Relaxed structures: Cmcm ZrSi2(021) on Pnnm CrB4(100)

3 cells of ZrSi2(021) on 6 of CrB4(100), with [11-2] along [001]; the film is strained by +3.0% and −1.0% in the plane and −0.5% along its normal. The learned potential PET-MAD placed the film on the substrate, for up to three pairs of terminations. DFT then relaxed up to 6 Å on each side of the interface, with the rest of the substrate held and the rest of the film rigid, and the same atoms of each slab alone.

The interface (120 B, 30 Cr, 48 Si and 24 Zr atoms), relaxed in r2SCAN+rVV10:
222
Lattice="-8.5354 0 0 -2.8451 -10.9032 0 0 0 38.4" pbc="T T F"
B -9.96 -10.072 7.251
B -7.115 -10.072 7.251
B -4.27 -10.072 7.251
B -8.539 -9.155 7.333
B -5.694 -9.155 7.333
B -2.849 -9.155 7.333
B -7.115 -4.62 7.251
B -4.27 -4.62 7.251
B -1.425 -4.62 7.251
B -8.539 -3.704 7.333
B -5.694 -3.704 7.333
B -2.849 -3.704 7.333
B -9.961 -6.57 7.51
B -7.115 -6.57 7.51
B -4.27 -6.57 7.51
B -7.115 -1.119 7.51
B -4.27 -1.119 7.51
B -1.425 -1.119 7.51
B -8.539 -7.504 7.746
B -5.694 -7.504 7.746
B -2.849 -7.504 7.746
B -8.539 -2.052 7.746
B -5.694 -2.052 7.746
B -2.849 -2.052 7.746
Cr -8.537 -5.465 8.479
Cr -5.691 -5.465 8.479
Cr -2.846 -5.465 8.479
Cr -8.536 -0.013 8.479
Cr -5.691 -0.013 8.479
Cr -2.846 -0.013 8.479
B -8.535 -8.874 9.261
B -5.69 -8.874 9.261
B -2.845 -8.874 9.261
B -8.535 -3.423 9.261
B -5.69 -3.423 9.261
B -2.845 -3.423 9.261
B -8.535 -7.192 9.605
B -5.689 -7.192 9.605
B -2.844 -7.192 9.605
B -8.535 -1.74 9.605
B -5.689 -1.74 9.605
B -2.844 -1.74 9.605
B -9.958 -9.904 9.809
B -7.113 -9.904 9.809
B -4.268 -9.904 9.809
B -7.113 -4.452 9.809
B -4.268 -4.452 9.809
B -1.423 -4.452 9.809
B -9.959 -6.173 10.124
B -7.114 -6.173 10.124
B -4.269 -6.173 10.124
B -7.114 -0.722 10.124
B -4.269 -0.722 10.124
B -1.424 -0.722 10.124
Cr -9.959 -8.175 10.874
Cr -7.114 -8.175 10.874
Cr -4.269 -8.175 10.874
Cr -7.114 -2.724 10.874
Cr -4.269 -2.724 10.874
Cr -1.424 -2.724 10.874
B -9.958 -10.186 11.643
B -7.113 -10.186 11.643
B -4.268 -10.186 11.643
B -7.113 -4.734 11.643
B -4.268 -4.734 11.643
B -1.423 -4.734 11.643
B -9.958 -6.434 11.936
B -7.113 -6.434 11.936
B -4.268 -6.434 11.936
B -7.113 -0.982 11.936
B -4.268 -0.982 11.936
B -1.423 -0.982 11.936
B -8.535 -9.16 12.168
B -5.69 -9.16 12.168
B -2.845 -9.16 12.168
B -8.535 -3.708 12.168
B -5.69 -3.708 12.168
B -2.845 -3.708 12.168
B -8.535 -7.46 12.461
B -5.69 -7.46 12.461
B -2.845 -7.46 12.461
B -8.535 -2.009 12.461
B -5.69 -2.009 12.461
B -2.845 -2.009 12.461
Cr -8.535 -5.452 13.229
Cr -5.69 -5.452 13.229
Cr -2.845 -5.452 13.229
Cr -5.69 0 13.229
Cr -2.845 0 13.229
Cr 0 0 13.229
B -8.524 -8.911 14.027
B -5.694 -8.906 14.017
B -2.845 -8.906 14.012
B -5.689 -3.452 13.996
B -2.849 -3.456 14.002
B -8.542 -3.444 13.993
B -8.518 -7.205 14.303
B -5.688 -7.197 14.307
B -2.843 -7.204 14.296
B -2.851 -1.75 14.281
B -8.553 -1.738 14.298
B -5.694 -1.745 14.289
B -7.113 -4.473 14.541
B -9.962 -9.931 14.565
B -7.096 -9.934 14.591
B -4.287 -9.926 14.555
B -4.262 -4.483 14.566
B -1.428 -4.476 14.567
B -9.951 -6.193 14.77
B -7.105 -6.177 14.806
B -4.253 -6.186 14.802
B -7.121 -0.734 14.777
B -4.261 -0.742 14.789
B -1.451 -0.723 14.821
Cr -7.123 -2.706 15.517
Cr -4.265 -2.715 15.527
Cr -9.955 -8.162 15.571
Cr -7.082 -8.173 15.594
Cr -4.27 -8.181 15.586
Cr -1.441 -2.71 15.556
B -4.302 -10.156 16.412
B -9.958 -10.123 16.428
B -7.095 -4.68 16.364
B -4.257 -4.679 16.434
B -7.09 -10.123 16.502
B -1.417 -4.652 16.452
B -9.94 -6.379 16.638
B -7.078 -6.41 16.739
B -4.251 -6.421 16.727
B -7.138 -0.957 16.653
B -4.296 -0.977 16.654
B -1.49 -0.983 16.742
B -2.862 -9.151 16.888
B -8.52 -3.66 16.854
B -5.688 -3.66 16.881
B -2.866 -3.69 16.944
B -8.525 -9.138 16.959
B -5.682 -9.12 17.045
B -2.814 -7.382 17.042
B -2.905 -1.978 17.039
B -8.555 -1.931 17.023
B -8.516 -7.368 17.067
B -5.658 -7.379 17.087
B -5.715 -1.948 17.092
Cr -5.699 -0.033 17.795
Cr -0.075 -0.003 17.849
Cr -2.803 -5.497 17.925
Cr -8.479 -5.389 17.857
Cr -5.675 -5.401 17.853
Cr -3.02 -0.249 18.221
Si -8.329 -3.248 18.938
Si -4.969 -9.204 19.073
Si -9.414 -7.006 19.079
Si -2.964 -2.708 19.05
Si -9.998 -10.396 19.438
Si -4.297 -6.008 19.689
Zr -5.865 -1.899 19.93
Zr -7.774 -9.144 20.038
Zr -6.932 -5.482 20.247
Zr -2.759 -8.269 20.377
Zr -0.848 -1.077 20.36
Zr -1.726 -4.709 20.454
Si -3.525 -0.449 20.88
Si -5.459 -7.724 21.023
Si -4.446 -4.003 21.015
Si -7.848 -3.256 21.337
Si -8.82 -7.006 21.404
Si -9.452 -10.696 21.607
Si -3.242 -10.143 22.319
Si -1.441 -2.83 22.346
Si -2.409 -6.489 22.386
Si -6.673 -9.387 22.633
Si -4.769 -2.061 22.6
Si -5.747 -5.708 22.756
Zr -9.352 -8.754 23.403
Zr -8.413 -5.12 23.372
Zr -7.465 -1.512 23.404
Zr -4.339 -7.979 23.628
Zr -3.392 -4.306 23.647
Zr -2.441 -0.682 23.596
Si -7.013 -7.366 24.331
Si -6.064 -3.732 24.331
Si -5.116 -0.098 24.331
Si -2.769 -10.225 24.675
Si -1.82 -6.59 24.675
Si -0.872 -2.956 24.675
Si -4.927 -9.762 25.623
Si -3.978 -6.128 25.623
Si -3.03 -2.494 25.623
Si -8.268 -8.987 25.969
Si -7.319 -5.353 25.969
Si -6.371 -1.719 25.969
Zr -2.397 -8.391 26.629
Zr -1.449 -4.757 26.629
Zr -0.501 -1.123 26.629
Zr -5.921 -7.602 26.897
Zr -4.973 -3.968 26.897
Zr -4.024 -0.334 26.897
Si -9.522 -10.637 27.548
Si -8.573 -7.003 27.548
Si -7.625 -3.368 27.548
Si -4.304 -9.88 27.986
Si -3.355 -6.245 27.986
Si -2.407 -2.611 27.986
Si -6.474 -9.41 28.891
Si -5.526 -5.776 28.891
Si -4.577 -2.141 28.891
Si -9.904 -8.612 29.288
Si -8.956 -4.978 29.288
Si -8.007 -1.343 29.288
Zr -4.066 -8.021 29.976
Zr -3.118 -4.387 29.976
Zr -2.169 -0.752 29.976
Zr -8.469 -10.871 30.141
Zr -7.521 -7.236 30.141
Zr -6.573 -3.602 30.141
Si -11.057 -10.264 30.725
Si -10.109 -6.63 30.725
Si -9.16 -2.996 30.725
Si -6.288 -9.452 31.209
Si -5.339 -5.818 31.209
Si -4.391 -2.184 31.209

The strained slab of Cmcm ZrSi2(021) alone (48 Si and 24 Zr atoms), relaxed in r2SCAN+rVV10:
72
Lattice="-8.5354 0 0 -2.8451 -10.9032 0 0 0 25.6" pbc="T T F"
Si -9.843 -10.703 6.735
Si -8.894 -7.069 6.735
Si -7.946 -3.434 6.735
Si -5.059 -9.907 7.15
Si -4.111 -6.273 7.15
Si -3.163 -2.638 7.15
Zr -7.663 -9.304 7.812
Zr -6.714 -5.67 7.812
Zr -5.766 -2.036 7.812
Zr -2.538 -8.482 7.99
Zr -1.59 -4.847 7.99
Zr -0.641 -1.213 7.99
Si -5.254 -7.914 8.612
Si -4.306 -4.28 8.612
Si -3.357 -0.645 8.612
Si -9.673 -10.744 9.047
Si -8.725 -7.11 9.047
Si -7.776 -3.475 9.047
Si -3.28 -10.263 9.959
Si -2.331 -6.628 9.959
Si -1.383 -2.994 9.959
Si -6.574 -9.521 10.381
Si -5.626 -5.887 10.381
Si -4.678 -2.253 10.381
Zr -9.236 -8.921 11.031
Zr -8.288 -5.287 11.031
Zr -7.34 -1.652 11.031
Zr -4.219 -8.122 11.318
Zr -3.27 -4.487 11.318
Zr -2.322 -0.853 11.318
Si -6.887 -7.529 11.984
Si -5.938 -3.895 11.984
Si -4.99 -0.261 11.984
Si -11.178 -10.388 12.327
Si -10.23 -6.753 12.327
Si -9.281 -3.119 12.327
Si -4.801 -9.925 13.276
Si -3.853 -6.291 13.276
Si -2.904 -2.657 13.276
Si -8.142 -9.15 13.622
Si -7.193 -5.516 13.622
Si -6.245 -1.882 13.622
Zr -2.272 -8.555 14.282
Zr -1.323 -4.92 14.282
Zr -0.375 -1.286 14.282
Zr -5.795 -7.766 14.549
Zr -4.847 -4.131 14.549
Zr -3.898 -0.497 14.549
Si -9.396 -10.8 15.201
Si -8.447 -7.166 15.201
Si -7.499 -3.531 15.201
Si -4.178 -10.043 15.639
Si -3.229 -6.409 15.639
Si -2.281 -2.774 15.639
Si -6.348 -9.573 16.544
Si -5.4 -5.939 16.544
Si -4.451 -2.304 16.544
Si -9.778 -8.775 16.941
Si -8.83 -5.141 16.941
Si -7.881 -1.506 16.941
Zr -3.94 -8.184 17.628
Zr -2.992 -4.55 17.628
Zr -2.043 -0.915 17.628
Zr -7.395 -7.399 17.794
Zr -6.447 -3.765 17.794
Zr -5.498 -0.131 17.794
Si -10.931 -10.428 18.378
Si -9.983 -6.793 18.378
Si -9.034 -3.159 18.378
Si -6.162 -9.616 18.862
Si -5.213 -5.981 18.862
Si -4.265 -2.347 18.862

The interface (120 B, 30 Cr, 48 Si and 24 Zr atoms), relaxed in r2SCAN+rVV10:
222
Lattice="-8.5354 0 0 -2.8451 -10.9032 0 0 0 38.4" pbc="T T F"
B -9.958 -6.765 7.094
B -7.113 -6.765 7.094
B -4.268 -6.765 7.094
B -7.113 -1.313 7.094
B -4.268 -1.313 7.094
B -1.423 -1.313 7.094
B -8.537 -7.612 7.377
B -5.692 -7.612 7.377
B -2.847 -7.612 7.377
B -8.537 -2.161 7.377
B -5.692 -2.161 7.377
B -2.847 -2.161 7.377
Cr -8.536 -5.497 7.912
Cr -5.691 -5.497 7.912
Cr -2.846 -5.497 7.912
Cr -8.536 -0.045 7.912
Cr -5.691 -0.045 7.912
Cr -2.846 -0.045 7.912
B -8.535 -8.864 8.696
B -5.69 -8.864 8.696
B -2.845 -8.864 8.696
B -8.535 -3.412 8.696
B -5.69 -3.412 8.696
B -2.845 -3.412 8.696
B -9.957 -9.855 9.136
B -7.112 -9.855 9.136
B -4.267 -9.855 9.136
B -8.534 -7.175 9.091
B -5.689 -7.175 9.091
B -2.844 -7.175 9.091
B -7.112 -4.403 9.136
B -4.267 -4.403 9.136
B -1.422 -4.403 9.136
B -8.534 -1.724 9.091
B -5.689 -1.724 9.091
B -2.844 -1.724 9.091
B -9.959 -6.134 9.547
B -7.114 -6.134 9.547
B -4.269 -6.134 9.547
B -7.114 -0.682 9.547
B -4.269 -0.682 9.547
B -1.424 -0.682 9.547
Cr -9.959 -8.174 10.37
Cr -7.114 -8.174 10.37
Cr -4.269 -8.174 10.37
Cr -7.114 -2.723 10.37
Cr -4.269 -2.723 10.37
Cr -1.424 -2.723 10.37
B -9.958 -10.184 11.059
B -7.113 -10.184 11.059
B -4.268 -10.184 11.059
B -7.113 -4.733 11.059
B -4.268 -4.733 11.059
B -1.422 -4.733 11.059
B -9.957 -6.425 11.387
B -7.112 -6.425 11.387
B -4.267 -6.425 11.387
B -7.112 -0.974 11.387
B -4.267 -0.974 11.387
B -1.422 -0.974 11.387
B -8.535 -9.16 11.609
B -5.69 -9.16 11.609
B -2.845 -9.16 11.609
B -8.535 -3.708 11.609
B -5.69 -3.708 11.609
B -2.845 -3.708 11.609
B -8.535 -7.46 11.902
B -5.69 -7.46 11.902
B -2.845 -7.46 11.902
B -8.535 -2.009 11.902
B -5.69 -2.009 11.902
B -2.845 -2.009 11.902
Cr -8.535 -5.452 12.669
Cr -5.69 -5.452 12.669
Cr -2.845 -5.452 12.669
Cr -5.69 0 12.669
Cr -2.845 0 12.669
Cr 0 0 12.669
B -8.535 -8.895 13.437
B -5.69 -8.895 13.437
B -2.845 -8.895 13.437
B -8.535 -3.443 13.437
B -5.69 -3.443 13.437
B -2.845 -3.443 13.437
B -8.528 -7.189 13.736
B -5.689 -7.193 13.733
B -2.846 -7.19 13.735
B -8.532 -1.739 13.735
B -5.69 -1.739 13.737
B -2.851 -1.738 13.738
B -1.423 -4.473 13.95
B -9.955 -9.927 13.958
B -7.116 -9.925 13.954
B -4.268 -9.93 13.958
B -7.108 -4.476 13.975
B -4.277 -4.475 13.966
B -9.956 -6.163 14.271
B -7.102 -6.169 14.283
B -4.28 -6.172 14.264
B -7.112 -0.715 14.275
B -4.273 -0.713 14.282
B -1.425 -0.72 14.267
Cr -9.954 -8.173 14.993
Cr -7.097 -8.183 15.005
Cr -4.274 -8.182 14.996
Cr -7.104 -2.726 14.994
Cr -4.277 -2.726 14.997
Cr -1.426 -2.729 14.98
B -9.951 -10.211 15.793
B -7.129 -10.222 15.8
B -4.255 -10.228 15.809
B -4.296 -4.755 15.825
B -1.433 -4.764 15.782
B -7.098 -4.747 15.829
B -8.54 -9.165 16.241
B -5.685 -9.221 16.242
B -9.951 -6.461 16.181
B -7.091 -6.458 16.202
B -4.286 -6.468 16.165
B -8.539 -3.716 16.241
B -2.862 -3.732 16.229
B -7.111 -1.022 16.193
B -4.278 -1.014 16.197
B -1.42 -1.023 16.166
B -2.829 -9.179 16.26
B -5.693 -3.69 16.333
B -2.84 -7.477 16.54
B -8.525 -7.453 16.567
B -5.685 -7.504 16.615
B -8.536 -2.018 16.559
B -5.684 -2.007 16.589
B -2.85 -2.042 16.58
Cr -11.346 -10.861 17.402
Cr -5.71 -10.892 17.45
Cr -8.525 -5.384 17.436
Cr -2.861 -5.397 17.418
Cr -8.589 -10.808 17.455
Cr -5.717 -5.384 17.526
B -8.501 -8.634 17.898
B -2.879 -3.291 17.919
B -8.587 -3.204 17.906
B -5.687 -8.857 17.977
B -2.816 -8.73 17.979
B -5.633 -3.175 18.062
B -1.386 -4.085 18.298
B -7.125 -9.558 18.398
B -9.918 -9.399 18.513
Si -4.322 -7.452 18.466
B -4.176 -9.678 18.56
B -4.273 -4.116 18.575
B -7.172 -3.789 18.569
Si -1.497 -0.895 19.139
Si -7.275 -5.68 19.485
Si -6.521 -1.912 19.539
Zr -9.907 -7.116 19.714
Si -2.622 -4.629 19.678
Si -8.402 -9.305 19.883
Zr -3.881 -2.352 20.303
Zr -5.768 -9.655 20.382
Zr -8.853 -3.2 20.437
Zr -10.829 -10.521 20.481
Zr -4.77 -5.921 20.475
Si -7.223 -7.403 21.258
Si -6.212 -3.708 21.299
Si -3.67 -8.16 21.354
Si -5.242 -0.249 21.364
Si -1.868 -0.935 21.525
Si -3.187 -4.388 21.931
Si -9.397 -5.037 22.448
Si -10.232 -8.609 22.464
Si -8.315 -1.392 22.53
Si -6.874 -9.409 22.946
Si -5.969 -5.806 22.953
Si -4.982 -2.159 22.958
Zr -4.171 -9.99 23.535
Zr -3.246 -6.413 23.602
Zr -2.265 -2.678 23.621
Zr -9.235 -10.796 23.839
Zr -8.314 -7.16 23.814
Zr -7.339 -3.548 23.821
Si -5.59 -7.759 24.53
Si -4.642 -4.125 24.53
Si -3.693 -0.49 24.53
Si -2.247 -8.535 24.874
Si -1.299 -4.901 24.874
Si -0.35 -1.266 24.874
Si -8.624 -8.997 25.823
Si -7.676 -5.363 25.823
Si -6.728 -1.729 25.823
Si -5.284 -9.772 26.169
Si -4.335 -6.138 26.169
Si -3.387 -2.504 26.169
Zr -11.154 -10.368 26.828
Zr -10.205 -6.734 26.828
Zr -9.257 -3.1 26.828
Zr -6.682 -7.523 27.096
Zr -5.733 -3.889 27.096
Zr -4.785 -0.254 27.096
Si -4.03 -8.123 27.747
Si -3.081 -4.488 27.747
Si -2.133 -0.854 27.747
Si -9.247 -8.88 28.185
Si -8.299 -5.245 28.185
Si -7.351 -1.611 28.185
Si -7.077 -9.35 29.091
Si -6.129 -5.715 29.091
Si -5.181 -2.081 29.091
Si -3.647 -10.148 29.488
Si -2.699 -6.514 29.488
Si -1.75 -2.879 29.488
Zr -9.485 -10.739 30.175
Zr -8.537 -7.104 30.175
Zr -7.589 -3.47 30.175
Zr -5.082 -7.889 30.34
Zr -4.133 -4.255 30.34
Zr -3.185 -0.62 30.34
Si -2.494 -8.495 30.924
Si -1.546 -4.861 30.924
Si -0.597 -1.227 30.924
Si -7.263 -9.307 31.408
Si -6.315 -5.673 31.408
Si -5.367 -2.039 31.408

The interface (120 B, 30 Cr, 48 Si and 24 Zr atoms), relaxed in r2SCAN+rVV10:
222
Lattice="-8.5354 0 0 -2.8451 -10.9032 0 0 0 38.4" pbc="T T F"
Cr -9.955 -8.149 7.155
Cr -7.11 -8.149 7.155
Cr -4.265 -8.149 7.155
Cr -7.11 -2.698 7.155
Cr -4.265 -2.698 7.155
Cr -1.42 -2.698 7.155
B -9.957 -10.083 8.009
B -7.112 -10.083 8.009
B -4.267 -10.083 8.009
B -7.112 -4.631 8.009
B -4.267 -4.631 8.009
B -1.422 -4.631 8.009
B -9.959 -6.363 8.113
B -7.113 -6.363 8.113
B -4.268 -6.363 8.113
B -7.113 -0.911 8.113
B -4.268 -0.911 8.113
B -1.423 -0.911 8.113
B -8.533 -9.122 8.3
B -5.688 -9.122 8.3
B -2.843 -9.122 8.3
B -8.533 -3.67 8.3
B -5.688 -3.67 8.3
B -2.843 -3.67 8.3
B -8.533 -7.341 8.54
B -5.688 -7.341 8.54
B -2.843 -7.341 8.54
B -8.533 -1.889 8.54
B -5.688 -1.889 8.54
B -2.843 -1.889 8.54
Cr -8.535 -10.875 9.489
Cr -5.69 -10.875 9.489
Cr -2.845 -10.875 9.489
Cr -8.535 -5.424 9.489
Cr -5.69 -5.424 9.489
Cr -2.845 -5.424 9.489
B -8.534 -8.927 10.31
B -5.689 -8.927 10.31
B -2.844 -8.927 10.31
B -8.534 -3.475 10.31
B -5.689 -3.475 10.31
B -2.844 -3.475 10.31
B -8.535 -7.221 10.461
B -5.69 -7.221 10.461
B -2.844 -7.221 10.461
B -8.535 -1.77 10.461
B -5.69 -1.77 10.461
B -2.845 -1.77 10.461
B -9.957 -9.926 10.761
B -7.111 -9.926 10.761
B -4.266 -9.926 10.761
B -7.111 -4.474 10.761
B -4.266 -4.474 10.761
B -1.421 -4.474 10.761
B -9.959 -6.192 11.036
B -7.114 -6.192 11.036
B -4.269 -6.192 11.036
B -7.114 -0.74 11.036
B -4.269 -0.74 11.036
B -1.423 -0.74 11.036
Cr -9.958 -8.177 11.814
Cr -7.113 -8.177 11.814
Cr -4.268 -8.177 11.814
Cr -7.113 -2.726 11.814
Cr -4.268 -2.726 11.814
Cr -1.423 -2.726 11.814
B -9.958 -10.186 12.582
B -7.113 -10.186 12.582
B -4.268 -10.186 12.582
B -7.113 -4.734 12.582
B -4.268 -4.734 12.582
B -1.423 -4.734 12.582
B -9.958 -6.434 12.875
B -7.113 -6.434 12.875
B -4.268 -6.434 12.875
B -7.113 -0.982 12.875
B -4.268 -0.982 12.875
B -1.423 -0.982 12.875
B -8.535 -9.16 13.107
B -5.69 -9.16 13.107
B -2.845 -9.16 13.107
B -8.535 -3.708 13.107
B -5.69 -3.708 13.107
B -2.845 -3.708 13.107
B -8.535 -7.46 13.399
B -5.69 -7.46 13.399
B -2.845 -7.46 13.399
B -8.535 -2.009 13.399
B -5.69 -2.009 13.399
B -2.845 -2.009 13.399
Cr -11.357 -10.897 14.192
Cr -8.543 -10.899 14.203
Cr -5.7 -10.899 14.184
Cr -8.555 -5.45 14.189
Cr -5.692 -5.449 14.179
Cr -2.835 -5.448 14.193
B -5.696 -8.895 14.94
B -2.834 -8.897 14.934
B -8.544 -3.44 14.935
B -5.705 -3.437 14.919
B -2.838 -3.443 14.927
B -8.522 -8.907 14.954
B -8.535 -7.203 15.22
B -5.695 -7.192 15.226
B -2.835 -7.198 15.224
B -8.539 -1.733 15.242
B -5.711 -1.743 15.227
B -2.84 -1.742 15.221
B -4.255 -9.912 15.431
B -7.129 -4.462 15.434
B -4.274 -4.455 15.42
B -9.946 -9.917 15.494
B -7.111 -9.922 15.484
B -1.425 -4.456 15.475
B -9.958 -6.207 15.728
B -7.139 -6.165 15.735
B -4.249 -6.161 15.747
B -4.281 -0.76 15.7
B -1.424 -0.702 15.726
B -7.101 -0.735 15.785
Cr -7.125 -8.19 16.527
Cr -4.242 -8.198 16.515
Cr -7.11 -2.752 16.535
Cr -4.286 -2.728 16.511
Cr -1.432 -2.727 16.521
Cr -9.94 -8.181 16.573
B -4.266 -10.168 17.199
B -7.18 -4.737 17.232
B -4.218 -4.723 17.224
B -9.888 -10.119 17.442
B -7.127 -10.11 17.529
B -1.448 -4.631 17.518
B -9.983 -6.371 17.603
B -7.188 -6.414 17.642
B -4.149 -6.427 17.622
B -4.279 -0.951 17.591
B -1.451 -0.93 17.679
B -5.638 -9.087 17.799
B -5.717 -3.76 17.771
B -7.062 -0.985 17.77
B -2.84 -9.132 17.922
B -5.668 -7.369 17.88
B -8.529 -3.698 17.864
B -2.881 -3.675 17.881
B -8.552 -1.944 17.925
B -2.818 -1.897 17.889
B -8.517 -9.085 17.985
B -8.576 -7.371 18.079
B -2.815 -7.424 18.084
B -5.688 -2.035 18.118
Si -5.622 -5.526 18.73
Si -0.028 0 18.943
Si -4.013 -2.542 19.341
Si -5.898 -10.005 19.465
Si -9.924 -6.78 19.704
Si -8.881 -3.227 19.837
Zr -5.511 -0.151 19.807
Zr -7.28 -7.527 20.171
Zr -3.69 -8.285 20.401
Zr -6.184 -3.719 20.459
Zr -2.749 -4.54 20.635
Zr -1.892 -1.076 20.64
Si -9.585 -8.842 21.173
Si -8.575 -5.245 21.208
Si -7.703 -1.556 21.221
Si -5.132 -6.038 21.297
Si -4.344 -2.235 21.616
Si -6.349 -9.565 21.669
Si -4.107 -10.06 22.481
Si -3.145 -6.476 22.479
Si -2.203 -2.83 22.578
Si -9.277 -10.834 22.774
Si -8.309 -7.238 22.838
Si -7.366 -3.562 22.934
Zr -5.623 -7.786 23.539
Zr -4.693 -4.202 23.532
Zr -3.749 -0.527 23.557
Zr -10.65 -8.616 23.779
Zr -9.713 -4.993 23.797
Zr -8.77 -1.328 23.804
Si -7.984 -9.202 24.496
Si -7.035 -5.568 24.496
Si -6.087 -1.934 24.496
Si -4.641 -9.979 24.84
Si -3.692 -6.344 24.84
Si -2.744 -2.71 24.84
Si -11.018 -10.441 25.788
Si -10.069 -6.806 25.788
Si -9.121 -3.172 25.788
Si -6.729 -7.581 26.134
Si -5.78 -3.947 26.134
Si -4.832 -0.313 26.134
Zr -4.063 -8.177 26.794
Zr -3.115 -4.543 26.794
Zr -2.167 -0.909 26.794
Zr -9.075 -8.966 27.061
Zr -8.127 -5.332 27.061
Zr -7.178 -1.698 27.061
Si -6.423 -9.566 27.713
Si -5.474 -5.932 27.713
Si -4.526 -2.297 27.713
Si -3.105 -10.323 28.151
Si -2.157 -6.689 28.151
Si -1.208 -3.054 28.151
Si -9.47 -10.793 29.056
Si -8.522 -7.159 29.056
Si -7.574 -3.525 29.056
Si -5.092 -7.957 29.453
Si -4.144 -4.322 29.453
Si -3.195 -0.688 29.453
Zr -2.395 -8.548 30.14
Zr -1.446 -4.913 30.14
Zr -0.498 -1.279 30.14
Zr -7.475 -9.333 30.306
Zr -6.527 -5.698 30.306
Zr -5.578 -2.064 30.306
Si -4.887 -9.939 30.89
Si -3.939 -6.304 30.89
Si -2.991 -2.67 30.89
Si -9.657 -10.751 31.374
Si -8.708 -7.116 31.374
Si -7.76 -3.482 31.374
